Relaxed surfaces of Cs2Hf4Sb4ON (P4/mmm)

Miller indices refer to the conventional cell with roughly a = 6.2 Å, c = 8.9 Å. A slab's termination, or an adsorbate's site, needn't be the most stable one. Unless it was free, the lattice is the bulk crystal's, which may come from another functional.

A (001) slab with Cs2 beyond the crystal's formula (10 Cs, 16 Hf, 4 N, 4 O and 16 Sb atoms), relaxed in r2SCAN:
50
Lattice="6.1962 0 0 0 12.3924 0 0 0 34.1881" pbc="T T F"
Cs 3.098 2.907 8.642
Cs 3.098 9.485 8.642
Cs 0 6.196 8.671
Sb 0 3.06 10.629
Sb 3.098 6.196 10.602
Sb 0 9.332 10.629
Sb 3.098 0 10.675
O 0 6.196 12.636
O 0 0 12.693
Hf 1.575 1.569 12.689
Hf 4.622 1.569 12.689
N 3.098 3.096 12.659
Hf 1.574 4.615 12.669
Hf 4.622 4.615 12.669
Hf 1.574 7.777 12.669
Hf 4.622 7.777 12.669
N 3.098 9.296 12.659
Hf 1.575 10.823 12.689
Hf 4.622 10.823 12.689
Sb 3.098 0 14.699
Sb 0 3.116 14.679
Sb 3.098 6.196 14.662
Sb 0 9.277 14.679
Cs 0 0 17.094
Cs 3.098 3.105 17.094
Cs 0 6.196 17.094
Cs 3.098 9.287 17.094
Sb 3.098 0 19.489
Sb 0 3.116 19.509
Sb 3.098 6.196 19.526
Sb 0 9.277 19.509
O 0 0 21.495
Hf 1.575 1.569 21.499
Hf 4.622 1.569 21.499
N 3.098 3.096 21.529
Hf 1.574 4.615 21.519
Hf 4.622 4.615 21.519
Hf 1.574 7.777 21.519
Hf 4.622 7.777 21.519
N 3.098 9.296 21.529
Hf 1.575 10.823 21.499
Hf 4.622 10.823 21.499
O 0 6.196 21.553
Sb 3.098 0 23.513
Sb 0 3.06 23.559
Sb 3.098 6.196 23.586
Sb 0 9.332 23.559
Cs 3.098 2.907 25.546
Cs 0 6.196 25.517
Cs 3.098 9.485 25.546

A (001) slab with Cs2 beyond the crystal's formula (4 Cs, 4 Hf, 1 N, 1 O and 4 Sb atoms), relaxed in r2SCAN:
14
Lattice="6.1962 0 0 0 6.1962 0 0 0 25.284" pbc="T T F"
Cs 0 0 8.593
Cs 3.098 3.098 8.622
Sb 3.098 0 10.607
Sb 0 3.098 10.607
O 0 0 12.642
Hf 1.574 1.574 12.642
Hf 4.623 1.574 12.642
N 3.098 3.098 12.642
Hf 1.574 4.623 12.642
Hf 4.623 4.623 12.642
Sb 3.098 0 14.677
Sb 0 3.098 14.677
Cs 0 0 16.691
Cs 3.098 3.098 16.662

A (001) slab (4 Cs, 8 Hf, 2 N, 2 O and 8 Sb atoms), relaxed in r2SCAN:
24
Lattice="6.1962 0 0 0 6.1962 0 0 0 34.1881" pbc="T T F"
Cs 3.098 3.098 8.593
Sb 3.098 0 10.623
Sb 0 3.098 10.623
Hf 1.572 1.572 12.649
Hf 4.624 1.572 12.649
N 3.098 3.098 12.643
Hf 1.572 4.624 12.649
Hf 4.624 4.624 12.649
O 0 0 12.66
Sb 3.098 0 14.668
Sb 0 3.098 14.668
Cs 0 0 17.094
Cs 3.098 3.098 17.094
Sb 3.098 0 19.521
Sb 0 3.098 19.521
O 0 0 21.528
Hf 1.572 1.572 21.539
Hf 4.624 1.572 21.539
N 3.098 3.098 21.545
Hf 1.572 4.624 21.539
Hf 4.624 4.624 21.539
Sb 3.098 0 23.565
Sb 0 3.098 23.565
Cs 3.098 3.098 25.595
